Relaxed point defects in Zn3Tl2Mo6O16 (R-3m)

Each is one defect in a periodic cell, named by the atoms that it adds and removes. Nearby atoms may have rearranged, and its site needn't be the most stable one. Unless it was free, the lattice is the bulk crystal's, which may come from another functional.

One interstitial Mo atom (Mo19O48Tl6Zn9, charge +4), loosely relaxed in r2SCAN+rVV10:
82
Lattice="-8.6473 -4.9925 0 -8.6473 4.9925 0 0 3.3283 -12.2081" pbc="T T T"
Zn -11.451 -0.042 -11.508
Zn -5.687 -0.049 -11.488
Zn -8.604 4.967 -11.482
O -14.384 1.64 -11.015
O -2.81 1.622 -11.041
O -8.613 1.653 -11.013
O -9.891 -0.923 -10.773
O -5.742 1.765 -10.785
O -12.791 4.029 -10.769
O -7.053 4.072 -10.753
O -4.397 4.09 -10.788
O -7.231 -0.952 -10.737
O -11.439 1.741 -10.741
O -10.129 4.042 -10.731
O -8.566 6.746 -10.726
Mo -9.943 2.348 -9.582
Mo -7.264 2.324 -9.63
Mo -4.045 2.336 -9.578
Mo -15.652 2.443 -9.582
Mo -1.53 2.353 -9.589
Mo -11.448 5.14 -9.59
Mo -5.645 5.128 -9.633
Mo -8.619 0.174 -9.549
Mo -13.107 2.382 -9.548
O -8.572 -1.67 -8.616
O -11.488 3.265 -8.616
O -5.665 3.27 -8.537
O -9.991 5.766 -8.489
O -12.928 0.805 -8.445
O -10.029 0.798 -8.413
O -7.165 0.807 -8.444
O -4.207 0.803 -8.44
O -2.799 3.236 -8.434
O -14.353 3.289 -8.409
O -8.689 3.201 -8.232
O -7.118 5.919 -8.236
Mo -7.236 4.176 -7.714
Tl -11.495 -0.141 -6.477
Tl -5.616 0.045 -6.478
Tl -9.514 5.519 -5.876
Tl -8.505 -1.453 -5.657
Tl -11.626 3.113 -5.652
Tl -5.891 3.404 -5.353
O -4.358 2.521 -3.854
O -10.137 -2.491 -3.826
O -7.214 -2.496 -3.793
O -14.433 0.043 -3.772
O -2.906 0.048 -3.83
O -8.674 0.053 -3.791
O -13.026 2.494 -3.794
O -10.092 2.51 -3.789
O -7.253 2.498 -3.773
O -11.559 0.033 -3.622
O -5.807 0.018 -3.624
O -8.668 5.008 -3.614
Mo -11.556 -1.827 -2.683
Mo -5.795 -1.843 -2.651
Mo -4.193 0.942 -2.687
Mo -7.406 0.936 -2.628
Mo -15.714 0.961 -2.628
Mo -13.154 0.957 -2.631
Mo -9.945 0.955 -2.646
Mo -1.654 0.961 -2.642
Mo -8.686 3.147 -2.627
O -12.874 -0.75 -1.463
O -10.237 -0.766 -1.461
O -4.448 -0.734 -1.472
O -5.786 1.541 -1.465
O -9.995 4.256 -1.451
O -8.677 -3.447 -1.449
O -7.112 -0.74 -1.444
O -11.56 1.535 -1.44
O -7.343 4.243 -1.436
O -14.435 1.695 -1.188
O -8.682 1.677 -1.183
O -2.944 1.701 -1.222
Zn -8.668 -1.648 -0.783
Zn -11.548 3.341 -0.796
Zn -5.775 3.336 -0.788
Zn -5.757 0.001 -0.057
Zn -11.526 -0.017 -0.039
Zn -8.642 4.986 -0.035

One interstitial Mo atom (Mo19O48Tl6Zn9, charge +3, atomic moments summing to 0.9 μB), loosely relaxed in r2SCAN+rVV10:
82
Lattice="-8.6473 -4.9925 0 -8.6473 4.9925 0 0 3.3283 -12.2081" pbc="T T T"
Zn -11.461 -0.026 -11.493
Zn -5.705 -0.015 -11.457
Zn -8.609 4.962 -11.478
O -2.84 1.627 -11.036
O -14.376 1.662 -11.04
O -8.624 1.674 -11.005
O -9.914 -0.934 -10.785
O -7.258 -0.943 -10.771
O -5.744 1.798 -10.771
O -12.803 4.052 -10.768
O -7.023 4.095 -10.806
O -4.381 4.097 -10.756
O -8.594 6.758 -10.761
O -11.466 1.756 -10.745
O -10.143 4.052 -10.728
Mo -5.671 5.151 -9.655
Mo -8.652 0.173 -9.56
Mo -7.302 2.347 -9.596
Mo -4.067 2.341 -9.567
Mo -15.663 2.45 -9.609
Mo -13.114 2.384 -9.557
Mo -9.934 2.355 -9.563
Mo -1.549 2.354 -9.592
Mo -11.474 5.143 -9.586
O -8.593 -1.678 -8.628
O -11.51 3.277 -8.611
O -7.173 0.766 -8.48
O -5.729 3.302 -8.523
O -9.98 5.748 -8.506
O -12.98 0.817 -8.427
O -10.07 0.764 -8.432
O -4.212 0.809 -8.412
O -2.804 3.23 -8.417
O -14.366 3.299 -8.428
O -7.184 5.922 -8.372
O -8.769 3.015 -8.036
Mo -7.381 4.176 -7.771
Tl -11.49 -0.14 -6.495
Tl -5.648 0.049 -6.5
Tl -9.592 5.545 -5.858
Tl -8.481 -1.454 -5.654
Tl -11.629 3.088 -5.666
Tl -5.813 3.406 -5.413
O -10.111 -2.494 -3.821
O -7.183 -2.496 -3.798
O -14.411 0.047 -3.763
O -8.655 0.05 -3.791
O -2.876 0.05 -3.83
O -12.998 2.494 -3.776
O -10.074 2.502 -3.799
O -7.234 2.496 -3.788
O -4.316 2.511 -3.826
O -11.541 0.027 -3.609
O -5.776 0.014 -3.616
O -8.648 5.014 -3.621
Mo -11.526 -1.838 -2.665
Mo -4.155 0.94 -2.674
Mo -5.776 -1.845 -2.64
Mo -7.383 0.944 -2.635
Mo -15.689 0.964 -2.625
Mo -13.14 0.955 -2.615
Mo -9.925 0.955 -2.646
Mo -1.628 0.958 -2.631
Mo -8.661 3.143 -2.641
O -12.851 -0.755 -1.453
O -10.211 -0.76 -1.453
O -7.097 -0.745 -1.452
O -4.432 -0.737 -1.459
O -5.762 1.54 -1.467
O -9.98 4.249 -1.458
O -8.658 -3.446 -1.445
O -11.532 1.532 -1.431
O -7.33 4.242 -1.447
O -14.422 1.696 -1.172
O -8.659 1.681 -1.189
O -2.912 1.693 -1.205
Zn -8.649 -1.647 -0.772
Zn -11.531 3.338 -0.79
Zn -5.764 3.335 -0.797
Zn -5.749 0 -0.051
Zn -11.514 -0.02 -0.023
Zn -8.635 4.978 -0.035

O in place of one Zn atom (Mo18O49Tl6Zn8, charge -2), loosely relaxed in r2SCAN+rVV10:
81
Lattice="-8.6473 -4.9925 0 -8.6473 4.9925 0 0 3.3283 -12.2081" pbc="T T T"
Zn -11.514 3.324 -12.189
Zn -5.763 3.348 -12.188
Zn -11.465 -0.106 -11.484
Zn -8.697 5.081 -11.485
Zn -5.822 -0.044 -11.433
O -8.665 1.585 -11.037
O -14.471 1.664 -11.034
O -2.931 1.619 -10.874
O -11.532 1.75 -10.794
O -5.782 1.774 -10.752
O -4.429 4.05 -10.754
O -10.225 4.103 -10.755
O -7.126 4.099 -10.791
O -12.878 4.07 -10.745
O -7.29 -0.896 -10.568
O -10.092 -0.883 -10.425
O -8.68 6.666 -10.439
Mo -9.94 2.344 -9.58
Mo -13.164 2.367 -9.569
Mo -7.401 2.366 -9.574
Mo -5.803 5.175 -9.571
Mo -8.654 0.152 -9.526
Mo -15.712 2.39 -9.53
Mo -4.173 2.378 -9.475
Mo -11.545 5.16 -9.468
Mo -1.627 2.37 -9.446
O -11.543 3.262 -8.593
O -5.815 3.326 -8.594
O -8.642 -1.681 -8.48
O -12.959 0.782 -8.475
O -8.673 3.327 -8.481
O -4.386 0.783 -8.376
O -10.029 0.907 -8.311
O -7.259 0.898 -8.341
O -14.369 3.218 -8.337
O -7.102 5.814 -8.316
O -2.968 3.212 -8.235
O -10.212 5.78 -8.24
Tl -11.521 0.048 -6.571
Tl -5.798 -0.035 -6.557
Tl -8.591 4.903 -6.58
Tl -8.621 -1.617 -5.681
Tl -11.555 3.357 -5.668
Tl -5.676 3.364 -5.686
O -7.073 -2.454 -3.882
O -10.187 -2.402 -3.94
O -14.321 0.125 -3.888
O -2.888 0.141 -3.912
O -7.182 2.39 -3.949
O -9.994 2.451 -3.911
O -8.612 -0.003 -3.757
O -8.579 5.053 -3.767
O -12.915 2.54 -3.747
O -4.335 2.556 -3.742
O -5.709 0.024 -3.605
O -11.494 0.053 -3.604
Mo -1.547 1.04 -2.756
Mo -8.532 3.155 -2.768
Mo -11.497 -1.805 -2.655
Mo -15.659 0.961 -2.704
Mo -9.869 0.993 -2.67
Mo -7.32 0.955 -2.657
Mo -4.088 0.966 -2.665
Mo -5.737 -1.833 -2.646
Mo -13.113 0.957 -2.642
O -9.91 4.277 -1.836
O -8.616 -3.352 -1.695
O -7.218 4.216 -1.702
O -10.167 -0.724 -1.455
O -5.724 1.555 -1.45
O -12.839 -0.731 -1.433
O -7.065 -0.747 -1.438
O -4.402 -0.726 -1.445
O -11.485 1.561 -1.443
O -14.416 1.673 -1.187
O -2.783 1.7 -1.224
O -8.578 1.758 -1.23
Zn -8.627 -1.688 -0.766
Zn -5.788 3.371 -0.763
Zn -11.645 3.274 -0.605
O -10.003 4.244 -0.38

O in place of one Tl atom (Mo18O49Tl5Zn9, charge -1), loosely relaxed in r2SCAN+rVV10:
81
Lattice="-8.6473 -4.9925 0 -8.6473 4.9925 0 0 3.3283 -12.2081" pbc="T T T"
Zn -5.76 3.327 -12.206
Zn -8.641 8.31 -12.201
Zn -11.53 -0.005 -11.425
Zn -5.769 -0.008 -11.43
Zn -8.648 4.989 -11.428
O -14.387 1.644 -11.021
O -2.918 1.639 -11.033
O -8.648 1.697 -11.03
O -11.532 1.797 -10.757
O -5.775 1.796 -10.762
O -12.86 4.079 -10.754
O -10.214 4.093 -10.764
O -7.085 4.094 -10.754
O -4.444 4.086 -10.758
O -9.966 -0.91 -10.747
O -7.328 -0.908 -10.734
O -8.649 6.79 -10.733
Mo -8.65 0.247 -9.584
Mo -15.639 2.366 -9.572
Mo -9.915 2.421 -9.559
Mo -4.175 2.373 -9.559
Mo -1.664 2.365 -9.584
Mo -11.555 5.184 -9.55
Mo -13.135 2.375 -9.54
Mo -7.389 2.413 -9.547
Mo -5.746 5.184 -9.543
O -11.533 3.325 -8.598
O -5.768 3.322 -8.598
O -8.664 -1.664 -8.511
O -12.969 0.824 -8.401
O -4.319 0.834 -8.406
O -10.058 0.866 -8.419
O -7.243 0.858 -8.414
O -14.403 3.272 -8.395
O -8.653 3.315 -8.405
O -2.901 3.275 -8.418
O -10.134 5.832 -8.417
O -7.157 5.833 -8.397
O -8.715 -1.641 -7.036
Tl -10.934 -0.353 -6.312
Tl -6.57 -0.418 -6.215
Tl -8.696 5.868 -6.228
Tl -11.51 3.344 -5.721
Tl -5.769 3.308 -5.721
O -10.111 -2.528 -3.804
O -7.169 -2.519 -3.806
O -14.406 0.026 -3.791
O -8.633 0.041 -3.808
O -2.872 0.027 -3.79
O -12.989 2.476 -3.795
O -10.06 2.485 -3.785
O -7.226 2.481 -3.786
O -4.295 2.48 -3.794
O -11.525 -0.005 -3.596
O -5.749 0.001 -3.594
O -8.641 4.983 -3.587
Mo -11.512 -1.878 -2.647
Mo -5.765 -1.875 -2.646
Mo -15.672 0.94 -2.643
Mo -13.135 0.928 -2.636
Mo -9.899 0.922 -2.648
Mo -7.378 0.923 -2.636
Mo -4.136 0.934 -2.637
Mo -1.607 0.939 -2.631
Mo -8.64 3.12 -2.632
O -8.637 -3.469 -1.424
O -12.845 -0.766 -1.438
O -10.201 -0.768 -1.439
O -7.078 -0.768 -1.435
O -4.435 -0.762 -1.439
O -11.525 1.521 -1.437
O -5.75 1.524 -1.435
O -9.96 4.219 -1.424
O -7.318 4.222 -1.425
O -14.405 1.662 -1.174
O -8.642 1.653 -1.171
O -2.871 1.665 -1.168
Zn -8.641 -1.663 -0.779
Zn -11.528 3.322 -0.784
Zn -5.753 3.324 -0.776
Zn -11.532 -0.007 0.001

O in place of one Tl atom (Mo18O49Tl5Zn9, charge -3), loosely relaxed in r2SCAN+rVV10:
81
Lattice="-8.6473 -4.9925 0 -8.6473 4.9925 0 0 3.3283 -12.2081" pbc="T T T"
Zn -11.528 3.317 -12.193
Zn -5.759 3.316 -12.193
Zn -11.547 0.002 -11.425
Zn -5.744 0 -11.433
Zn -8.645 4.967 -11.428
O -14.383 1.641 -11.043
O -2.907 1.642 -11.049
O -8.645 1.685 -11.048
O -9.976 -0.905 -10.835
O -7.312 -0.905 -10.837
O -11.531 1.794 -10.765
O -5.756 1.793 -10.772
O -12.845 4.084 -10.774
O -10.204 4.078 -10.773
O -7.085 4.078 -10.774
O -4.445 4.083 -10.768
O -8.643 6.779 -10.837
Mo -8.646 0.194 -9.619
Mo -15.672 2.385 -9.613
Mo -13.148 2.374 -9.559
Mo -9.898 2.394 -9.565
Mo -7.393 2.396 -9.566
Mo -4.145 2.371 -9.565
Mo -1.616 2.387 -9.619
Mo -11.541 5.194 -9.567
Mo -5.755 5.195 -9.561
O -8.642 -1.675 -8.745
O -11.526 3.322 -8.603
O -5.764 3.317 -8.603
O -7.226 0.808 -8.47
O -10.082 5.841 -8.471
O -10.047 0.814 -8.448
O -13.018 0.85 -8.39
O -4.264 0.852 -8.382
O -14.436 3.297 -8.442
O -8.642 3.256 -8.381
O -2.852 3.29 -8.446
O -7.198 5.85 -8.446
O -8.805 -1.553 -6.178
Tl -10.783 -0.439 -6.2
Tl -6.813 -0.478 -6.147
Tl -8.769 6.164 -6.145
Tl -5.74 3.26 -5.84
Tl -11.47 3.36 -5.838
O -10.11 -2.515 -3.762
O -7.16 -2.517 -3.795
O -14.401 0.028 -3.803
O -2.882 0.038 -3.799
O -12.983 2.481 -3.792
O -10.053 2.463 -3.798
O -7.233 2.466 -3.8
O -4.292 2.482 -3.786
O -8.636 0.013 -3.749
O -11.52 -0.007 -3.565
O -5.759 0 -3.574
O -8.645 4.989 -3.58
Mo -11.524 -1.877 -2.625
Mo -5.758 -1.876 -2.639
Mo -15.664 0.934 -2.645
Mo -13.139 0.929 -2.642
Mo -9.902 0.93 -2.627
Mo -7.377 0.935 -2.624
Mo -4.145 0.93 -2.634
Mo -1.621 0.93 -2.627
Mo -8.641 3.121 -2.641
O -7.312 4.216 -1.451
O -8.639 -3.467 -1.44
O -12.853 -0.761 -1.43
O -10.206 -0.769 -1.413
O -7.075 -0.77 -1.423
O -4.431 -0.764 -1.433
O -11.53 1.522 -1.43
O -5.754 1.524 -1.426
O -9.97 4.213 -1.445
O -14.399 1.657 -1.179
O -8.643 1.673 -1.169
O -2.89 1.655 -1.166
Zn -8.64 -1.668 -0.781
Zn -11.527 3.321 -0.778
Zn -5.76 3.326 -0.774
Zn -8.64 4.984 -0.024

O in place of one Tl atom (Mo18O49Tl5Zn9, charge -2, atomic moments summing to 0.9 μB), loosely relaxed in r2SCAN+rVV10:
81
Lattice="-8.6473 -4.9925 0 -8.6473 4.9925 0 0 3.3283 -12.2081" pbc="T T T"
Zn -11.528 3.316 -12.197
Zn -5.757 3.318 -12.196
Zn -11.534 -0.004 -11.425
Zn -5.757 -0.005 -11.426
Zn -8.646 4.978 -11.428
O -14.393 1.647 -11.034
O -2.9 1.646 -11.038
O -8.646 1.678 -11.037
O -9.968 -0.909 -10.794
O -7.322 -0.907 -10.792
O -11.531 1.793 -10.763
O -5.764 1.793 -10.765
O -12.851 4.083 -10.765
O -10.207 4.084 -10.769
O -7.085 4.083 -10.767
O -4.441 4.085 -10.766
O -8.647 6.783 -10.792
Mo -8.646 0.205 -9.589
Mo -15.667 2.381 -9.589
Mo -13.145 2.375 -9.551
Mo -9.902 2.401 -9.562
Mo -7.395 2.399 -9.553
Mo -4.153 2.372 -9.561
Mo -1.624 2.381 -9.59
Mo -11.545 5.194 -9.556
Mo -5.752 5.193 -9.554
O -8.646 -1.673 -8.645
O -11.528 3.322 -8.606
O -5.764 3.32 -8.606
O -12.996 0.838 -8.396
O -10.054 0.834 -8.427
O -7.23 0.826 -8.435
O -4.286 0.846 -8.388
O -14.423 3.286 -8.419
O -8.648 3.278 -8.386
O -2.871 3.286 -8.426
O -10.101 5.836 -8.437
O -7.181 5.841 -8.423
O -8.816 -1.546 -6.391
Tl -10.949 -0.341 -6.295
Tl -6.637 -0.437 -6.216
Tl -8.71 5.993 -6.211
Tl -5.771 3.296 -5.798
Tl -11.504 3.359 -5.796
O -10.111 -2.522 -3.794
O -7.167 -2.517 -3.805
O -14.4 0.026 -3.801
O -8.635 0.027 -3.791
O -2.875 0.031 -3.797
O -12.985 2.477 -3.796
O -10.06 2.474 -3.797
O -7.228 2.47 -3.796
O -4.295 2.481 -3.793
O -11.523 -0.005 -3.579
O -5.753 -0.002 -3.585
O -8.64 4.983 -3.587
Mo -11.515 -1.881 -2.641
Mo -5.762 -1.881 -2.645
Mo -15.663 0.938 -2.648
Mo -13.141 0.93 -2.636
Mo -9.895 0.925 -2.642
Mo -7.381 0.925 -2.632
Mo -4.137 0.932 -2.639
Mo -1.612 0.937 -2.633
Mo -8.641 3.114 -2.642
O -8.635 -3.469 -1.439
O -12.847 -0.767 -1.438
O -10.2 -0.77 -1.432
O -7.076 -0.773 -1.433
O -4.431 -0.765 -1.44
O -11.524 1.52 -1.437
O -5.751 1.521 -1.434
O -9.963 4.216 -1.442
O -7.314 4.217 -1.446
O -14.403 1.658 -1.173
O -8.641 1.659 -1.172
O -2.876 1.659 -1.17
Zn -8.639 -1.669 -0.773
Zn -11.524 3.321 -0.776
Zn -5.756 3.322 -0.773
Zn -8.638 4.98 -0.008

O in place of one Mo atom (Mo17O49Tl6Zn9, charge -2), loosely relaxed in r2SCAN+rVV10:
81
Lattice="-8.6473 -4.9925 0 -8.6473 4.9925 0 0 3.3283 -12.2081" pbc="T T T"
Zn -8.654 -1.62 -12.184
Zn -5.819 3.321 -12.165
Zn -11.472 0.125 -11.417
Zn -8.62 4.956 -11.441
Zn -6.025 0.18 -11.323
O -7.842 1.112 -11.265
O -14.508 1.642 -11.036
O -3.014 1.699 -10.978
O -11.831 1.895 -10.991
O -10.386 4.376 -11.042
O -13.039 4.205 -10.76
O -4.397 4.178 -10.769
O -8.726 6.736 -10.757
O -7.379 -1.131 -10.719
O -10.007 -0.885 -10.737
O -5.667 2.002 -10.664
O -7.144 4.08 -10.661
O -9.313 2.257 -9.92
Mo -13.166 2.448 -9.668
Mo -11.434 5.003 -9.701
Mo -8.737 0.26 -9.486
Mo -15.704 2.359 -9.533
Mo -1.594 2.375 -9.545
Mo -4.146 2.553 -9.516
Mo -5.708 5.231 -9.545
Mo -7.529 2.452 -9.406
O -6.996 0.718 -8.736
O -8.653 -1.777 -8.582
O -4.289 0.954 -8.638
O -11.752 3.542 -8.622
O -12.895 0.927 -8.486
O -5.485 3.476 -8.518
O -10.031 5.698 -8.538
O -14.46 3.264 -8.382
O -2.768 3.314 -8.332
O -7.131 5.781 -8.344
O -9.694 0.543 -8.077
O -7.947 3.076 -7.835
Tl -5.718 0.05 -6.791
Tl -11.56 0.089 -6.591
Tl -8.683 5.025 -6.578
Tl -8.669 -1.602 -5.696
Tl -5.808 3.351 -5.678
Tl -11.562 3.346 -5.641
O -10.16 -2.53 -3.843
O -7.22 -2.491 -3.807
O -2.924 0.018 -3.785
O -14.453 0.065 -3.804
O -8.674 0.067 -3.826
O -13.04 2.505 -3.797
O -10.096 2.5 -3.791
O -7.259 2.505 -3.788
O -4.332 2.476 -3.801
O -11.552 0.013 -3.605
O -5.798 0.018 -3.613
O -8.681 4.987 -3.607
Mo -11.551 -1.866 -2.66
Mo -5.815 -1.847 -2.634
Mo -9.938 0.94 -2.642
Mo -7.408 0.938 -2.641
Mo -4.183 0.938 -2.636
Mo -1.638 0.939 -2.643
Mo -15.722 0.958 -2.637
Mo -13.186 0.954 -2.641
Mo -8.678 3.138 -2.629
O -8.705 -3.45 -1.492
O -12.902 -0.765 -1.514
O -10.185 -0.785 -1.476
O -7.142 -0.738 -1.476
O -11.562 1.541 -1.461
O -7.349 4.236 -1.456
O -4.475 -0.757 -1.443
O -5.793 1.532 -1.425
O -10.008 4.226 -1.42
O -14.451 1.681 -1.174
O -8.665 1.659 -1.181
O -2.895 1.675 -1.192
Zn -11.576 3.328 -0.711
Zn -5.781 3.349 -0.745
Zn -8.697 -1.649 -0.602
Zn -11.569 -0.022 -0.057

O in place of one Mo atom (Mo17O49Tl6Zn9, charge -4), loosely relaxed in r2SCAN+rVV10:
81
Lattice="-8.6473 -4.9925 0 -8.6473 4.9925 0 0 3.3283 -12.2081" pbc="T T T"
Zn -5.761 3.337 -12.196
Zn -11.486 0.132 -11.415
Zn -5.948 0.117 -11.332
O -14.426 1.708 -11.059
O -2.94 1.802 -11.056
O -10.538 4.45 -11.096
Zn -8.731 4.777 -11.044
O -7.396 -1.022 -10.884
O -8.449 1.605 -10.877
O -11.725 1.884 -10.873
O -9.979 -0.869 -10.822
O -5.754 1.919 -10.752
O -6.97 4.147 -10.823
O -4.382 4.177 -10.784
O -8.692 6.725 -10.76
O -13.039 4.201 -10.714
Mo -15.691 2.403 -9.599
Mo -1.631 2.421 -9.601
Mo -13.127 2.493 -9.599
Mo -4.135 2.506 -9.586
Mo -11.604 5.233 -9.624
Mo -5.727 5.265 -9.606
Mo -8.759 0.217 -9.507
Mo -7.408 2.509 -9.302
O -8.785 3.634 -9.163
O -6.988 0.585 -8.893
O -8.634 -1.66 -8.623
O -5.69 3.435 -8.61
O -11.758 3.538 -8.585
O -10.158 5.842 -8.475
O -9.98 0.733 -8.431
O -12.955 0.917 -8.429
O -4.346 0.971 -8.415
O -14.476 3.275 -8.385
O -2.854 3.331 -8.375
O -7.166 5.83 -8.427
O -7.652 2.402 -7.392
Tl -8.778 4.518 -6.861
Tl -5.977 0.165 -6.795
Tl -11.514 0.092 -6.644
Tl -5.764 3.335 -5.854
Tl -11.695 3.372 -5.81
Tl -8.648 -1.768 -5.721
O -10.139 -2.547 -3.832
O -7.202 -2.522 -3.798
O -14.456 0.026 -3.798
O -8.648 -0.002 -3.828
O -2.884 0.001 -3.806
O -7.232 2.448 -3.823
O -4.313 2.445 -3.796
O -13.042 2.456 -3.813
O -10.069 2.45 -3.844
O -11.554 -0.036 -3.622
O -5.762 -0.032 -3.602
O -8.659 4.981 -3.611
Mo -11.537 -1.893 -2.655
Mo -9.922 0.905 -2.667
Mo -7.394 0.902 -2.653
Mo -8.659 3.086 -2.674
Mo -5.785 -1.884 -2.631
Mo -15.706 0.924 -2.632
Mo -13.172 0.909 -2.643
Mo -4.148 0.902 -2.648
Mo -1.614 0.914 -2.643
O -8.673 -3.446 -1.454
O -12.869 -0.791 -1.479
O -10.176 -0.816 -1.479
O -7.125 -0.795 -1.456
O -4.437 -0.801 -1.454
O -11.551 1.519 -1.542
O -5.764 1.512 -1.469
O -9.985 4.192 -1.468
O -7.33 4.195 -1.486
O -8.658 1.632 -1.21
O -2.88 1.643 -1.193
O -14.434 1.653 -1.165
Zn -5.776 3.309 -0.753
Zn -11.519 3.251 -0.732
Zn -8.65 -1.671 -0.58
Zn -11.511 -0.067 -0.004
Zn -8.677 4.893 -0.006

O in place of one Mo atom (Mo17O49Tl6Zn9, charge -1, atomic moments summing to 0.9 μB), loosely relaxed in r2SCAN+rVV10:
81
Lattice="-8.6473 -4.9925 0 -8.6473 4.9925 0 0 3.3283 -12.2081" pbc="T T T"
Zn -5.845 3.317 -12.151
Zn -11.549 0.123 -11.487
Zn -8.645 4.851 -11.381
Zn -5.936 0.141 -11.336
O -14.47 1.716 -11.096
O -3.01 1.651 -11.05
O -8.816 1.371 -11.024
O -10.094 -1.003 -10.856
O -7.422 -1.009 -10.943
O -11.764 1.883 -10.919
O -10.389 4.311 -10.936
O -4.407 4.141 -10.784
O -12.998 4.196 -10.777
O -7.015 4.169 -10.752
O -8.729 6.717 -10.802
O -5.867 1.919 -10.6
Mo -8.924 0.147 -9.709
Mo -15.718 2.434 -9.651
Mo -13.145 2.467 -9.664
Mo -1.653 2.309 -9.618
Mo -4.127 2.519 -9.601
Mo -11.521 5.061 -9.644
Mo -5.769 5.298 -9.631
O -7.326 0.61 -8.907
O -8.657 3.365 -8.902
Mo -7.17 2.539 -8.828
O -8.723 -1.633 -8.745
O -10.055 0.814 -8.616
O -4.392 0.952 -8.568
O -11.759 3.517 -8.589
O -12.991 0.964 -8.458
O -14.514 3.377 -8.518
O -5.58 3.551 -8.524
O -2.821 3.304 -8.428
O -10.142 5.765 -8.433
O -7.19 5.894 -8.448
O -7.218 2.247 -7.09
Tl -5.74 -0.032 -6.654
Tl -11.461 0.146 -6.671
Tl -8.702 4.851 -6.643
Tl -11.595 3.313 -5.657
Tl -8.642 -1.684 -5.649
Tl -5.538 3.486 -5.623
O -10.15 -2.534 -3.868
O -7.191 -2.501 -3.8
O -8.65 0.014 -3.832
O -2.909 0.006 -3.817
O -14.433 0.051 -3.783
O -13.018 2.487 -3.78
O -10.073 2.464 -3.84
O -7.223 2.465 -3.843
O -4.331 2.457 -3.79
O -11.559 -0.004 -3.629
O -5.771 -0.016 -3.61
O -8.655 4.991 -3.644
Mo -11.535 -1.875 -2.67
Mo -9.92 0.919 -2.676
Mo -7.388 0.928 -2.663
Mo -1.625 0.926 -2.68
Mo -8.645 3.104 -2.691
Mo -5.785 -1.866 -2.621
Mo -15.704 0.944 -2.635
Mo -13.165 0.937 -2.616
Mo -4.162 0.908 -2.643
O -8.681 -3.467 -1.496
O -12.863 -0.778 -1.494
O -10.192 -0.789 -1.5
O -11.532 1.516 -1.48
O -5.779 1.515 -1.463
O -9.995 4.202 -1.496
O -7.331 4.201 -1.513
O -7.131 -0.772 -1.44
O -4.472 -0.764 -1.42
O -8.654 1.653 -1.209
O -2.87 1.656 -1.216
O -14.451 1.678 -1.147
Zn -11.545 3.304 -0.775
Zn -5.768 3.324 -0.797
Zn -8.666 -1.685 -0.704
Zn -8.674 4.886 -0.078
Zn -11.501 -0.03 -0.019

O in place of one Mo atom (Mo17O49Tl6Zn9, charge -3, atomic moments summing to 0.9 μB), loosely relaxed in r2SCAN+rVV10:
81
Lattice="-8.6473 -4.9925 0 -8.6473 4.9925 0 0 3.3283 -12.2081" pbc="T T T"
Zn -5.773 3.324 -12.182
Zn -11.512 0.138 -11.447
Zn -5.979 0.13 -11.323
Zn -8.713 4.762 -11.15
O -14.418 1.719 -11.083
O -2.957 1.754 -11.066
O -10.514 4.405 -11.057
O -7.41 -1.048 -10.913
O -10.032 -0.936 -10.876
O -11.717 1.886 -10.873
O -8.464 1.564 -10.817
O -6.968 4.159 -10.801
O -4.382 4.17 -10.79
O -8.699 6.695 -10.785
O -5.772 1.92 -10.698
O -13.044 4.205 -10.746
Mo -8.879 0.106 -9.568
Mo -15.688 2.403 -9.63
Mo -1.634 2.361 -9.627
Mo -13.115 2.498 -9.62
Mo -4.132 2.496 -9.597
Mo -11.61 5.188 -9.63
Mo -5.716 5.291 -9.629
O -8.752 3.567 -9.162
Mo -7.317 2.576 -9.147
O -7.175 0.626 -8.907
O -8.666 -1.693 -8.665
O -11.746 3.513 -8.588
O -5.665 3.498 -8.614
O -9.974 0.806 -8.455
O -10.177 5.806 -8.461
O -12.958 0.943 -8.43
O -4.383 0.952 -8.449
O -14.489 3.323 -8.443
O -2.837 3.311 -8.405
O -7.162 5.848 -8.444
O -7.488 2.411 -7.352
Tl -5.944 0.105 -6.783
Tl -8.761 4.663 -6.817
Tl -11.498 0.1 -6.67
Tl -11.695 3.359 -5.759
Tl -8.647 -1.751 -5.674
Tl -5.652 3.398 -5.707
O -10.138 -2.539 -3.837
O -7.198 -2.514 -3.793
O -14.453 0.034 -3.787
O -8.646 -0.003 -3.827
O -2.886 0.008 -3.811
O -10.068 2.445 -3.845
O -7.227 2.444 -3.831
O -13.04 2.467 -3.799
O -4.312 2.452 -3.79
O -11.559 -0.032 -3.617
O -5.76 -0.029 -3.599
O -8.658 4.991 -3.622
Mo -9.921 0.9 -2.666
Mo -7.39 0.9 -2.652
Mo -8.654 3.088 -2.687
Mo -11.527 -1.887 -2.649
Mo -5.788 -1.877 -2.619
Mo -15.711 0.935 -2.623
Mo -13.173 0.921 -2.63
Mo -4.145 0.904 -2.644
Mo -1.614 0.923 -2.647
O -8.675 -3.44 -1.453
O -12.864 -0.785 -1.478
O -10.169 -0.816 -1.47
O -11.546 1.52 -1.533
O -5.765 1.509 -1.469
O -9.987 4.192 -1.488
O -7.33 4.192 -1.502
O -7.134 -0.793 -1.437
O -4.444 -0.788 -1.442
O -8.655 1.639 -1.211
O -2.877 1.645 -1.196
O -14.442 1.664 -1.152
Zn -11.523 3.265 -0.752
Zn -5.776 3.309 -0.776
Zn -8.654 -1.674 -0.523
Zn -11.529 -0.052 -0.005
Zn -8.671 4.858 -0.041
